Relaxed surfaces of As2O3 (Pna21)

Miller indices refer to the conventional cell with roughly a = 13.9 Å, b = 5.1 Å, c = 4.5 Å. A slab's termination, or an adsorbate's site, needn't be the most stable one. Unless it was free, the lattice is the bulk crystal's, which may come from another functional.

A (100) slab (8 As and 12 O atoms), relaxed in r2SCAN+rVV10:
20
Lattice="4.5161 0 0 0 5.1477 0 0 0 24.7127" pbc="T T F"
As 4.436 4.244 6.938
O 1.63 4.757 7.036
O 3.891 0.743 7.401
As 2.181 1.23 7.615
O 4.251 3.374 8.479
O 2.001 0.813 9.346
As 4.433 3.819 10.205
O 1.626 3.328 10.426
O 3.882 2.202 10.809
As 2.171 1.683 10.89
As 4.429 3.465 13.823
O 1.624 2.946 13.904
O 3.884 1.82 14.287
As 2.175 1.328 14.508
O 4.259 4.335 15.366
O 1.993 1.774 16.234
As 4.439 3.918 17.098
O 1.633 4.405 17.312
O 3.888 0.391 17.677
As 2.178 0.904 17.775
